Relaxed crystal structures

Pm2Mg3Hg3 (R3m), relaxed in r2SCAN:
{"group": "R3m", "cell": {"a": 5.127, "c": 25.181}, "sites": [["Pm", "3a", 0, 0, 0], ["Pm", "3a", 0, 0, 0.4901], ["Mg", "3a", 0, 0, 0.2425], ["Mg", "3a", 0, 0, 0.618], ["Mg", "3a", 0, 0, 0.7457], ["Hg", "3a", 0, 0, 0.1218], ["Hg", "3a", 0, 0, 0.3633], ["Hg", "3a", 0, 0, 0.877]]}

BaMg3Hg2 (C2/m), relaxed in r2SCAN:
{"group": "C2/m", "cell": {"a": 19.024, "b": 4.666, "c": 11.524, "beta": 106.09}, "sites": [["Ba", "2a", 0, 0, 0], ["Ba", "4i", 0.1548, 0, 0.7074], ["Mg", "2d", 0, 0.5, 0.5], ["Mg", "4i", 0.0502, 0, 0.3511], ["Mg", "4i", 0.2139, 0, 0.3997], ["Mg", "4i", 0.3191, 0, 0.0187], ["Mg", "4i", 0.369, 0, 0.7818], ["Hg", "4i", 0.2007, 0, 0.1397], ["Hg", "4i", 0.3597, 0, 0.5336], ["Hg", "4i", 0.4707, 0, 0.2206]]}

NaMg3Hg2 (Pmma), relaxed in r2SCAN:
{"group": "Pmma", "cell": {"a": 6.159, "b": 4.926, "c": 8.584}, "sites": [["Na", "2a", 0, 0, 0], ["Mg", "2d", 0, 0.5, 0.5], ["Mg", "2e", 0.25, 0, 0.3367], ["Mg", "2f", 0.25, 0.5, 0.8303], ["Hg", "2e", 0.25, 0, 0.6627], ["Hg", "2f", 0.25, 0.5, 0.1714]]}

PrMg5Hg2 (Immm), relaxed in r2SCAN:
{"group": "Immm", "cell": {"a": 4.088, "b": 8.564, "c": 10.932}, "sites": [["Pr", "2a", 0, 0, 0], ["Mg", "2d", 0.5, 0, 0.5], ["Mg", "8l", 0, 0.1916, 0.3524], ["Hg", "4j", 0.5, 0, 0.2345]]}

NdMgHg (P-62m), relaxed in r2SCAN:
{"group": "P-62m", "cell": {"a": 7.987, "c": 4.249}, "sites": [["Nd", "3f", 0.4117, 0, 0], ["Mg", "3g", 0.7541, 0, 0.5], ["Hg", "1a", 0, 0, 0], ["Hg", "2d", "1/3", "2/3", 0.5]]}

Sr3Mg3Hg8 (Immm), relaxed in r2SCAN:
{"group": "Immm", "cell": {"a": 4.92, "b": 10.121, "c": 14.615}, "sites": [["Sr", "2a", 0, 0, 0], ["Sr", "4i", 0, 0, 0.289], ["Mg", "2d", 0.5, 0, 0.5], ["Mg", "4h", 0, 0.1884, 0.5], ["Hg", "8l", 0, 0.2941, 0.1304], ["Hg", "8l", 0, 0.3566, 0.3406]]}

Mg2Pd7Hg3 (I4/mmm), relaxed in r2SCAN:
{"group": "I4/mmm", "cell": {"a": 4.218, "c": 22.108}, "sites": [["Mg", "4e", 0, 0, 0.3347], ["Pd", "2a", 0, 0, 0], ["Pd", "4d", 0, 0.5, 0.25], ["Pd", "8g", 0, 0.5, 0.0846], ["Hg", "2b", 0, 0, 0.5], ["Hg", "4e", 0, 0, 0.1663]]}

Tb3MgHg2 (Cmmm), relaxed in r2SCAN:
{"group": "Cmmm", "cell": {"a": 5.217, "b": 16, "c": 3.714}, "sites": [["Tb", "2a", 0, 0, 0], ["Tb", "4i", 0, 0.3283, 0], ["Mg", "2c", 0.5, 0, 0.5], ["Hg", "4j", 0, 0.1533, 0.5]]}

Tb3MgCd2 (Cmmm), relaxed in r2SCAN:
{"group": "Cmmm", "cell": {"a": 5.287, "b": 15.986, "c": 3.76}, "sites": [["Tb", "2a", 0, 0, 0], ["Tb", "4i", 0, 0.3299, 0], ["Mg", "2c", 0.5, 0, 0.5], ["Cd", "4j", 0, 0.1586, 0.5]]}

MgAg2Hg (I-4m2), relaxed in r2SCAN:
{"group": "I-4m2", "cell": {"a": 4.179, "c": 8.467}, "sites": [["Mg", "2a", 0, 0, 0], ["Ag", "2b", 0, 0, 0.5], ["Ag", "2c", 0, 0.5, 0.25], ["Hg", "2d", 0, 0.5, 0.75]]}

Mg2Au (P4/mmm), relaxed in r2SCAN:
{"group": "P4/mmm", "cell": {"a": 3.399, "c": 9.8}, "sites": [["Mg", "1a", 0, 0, 0], ["Mg", "2g", 0, 0, 0.3068], ["Au", "2h", 0.5, 0.5, 0.1621], ["Mg", "1d", 0.5, 0.5, 0.5]]}
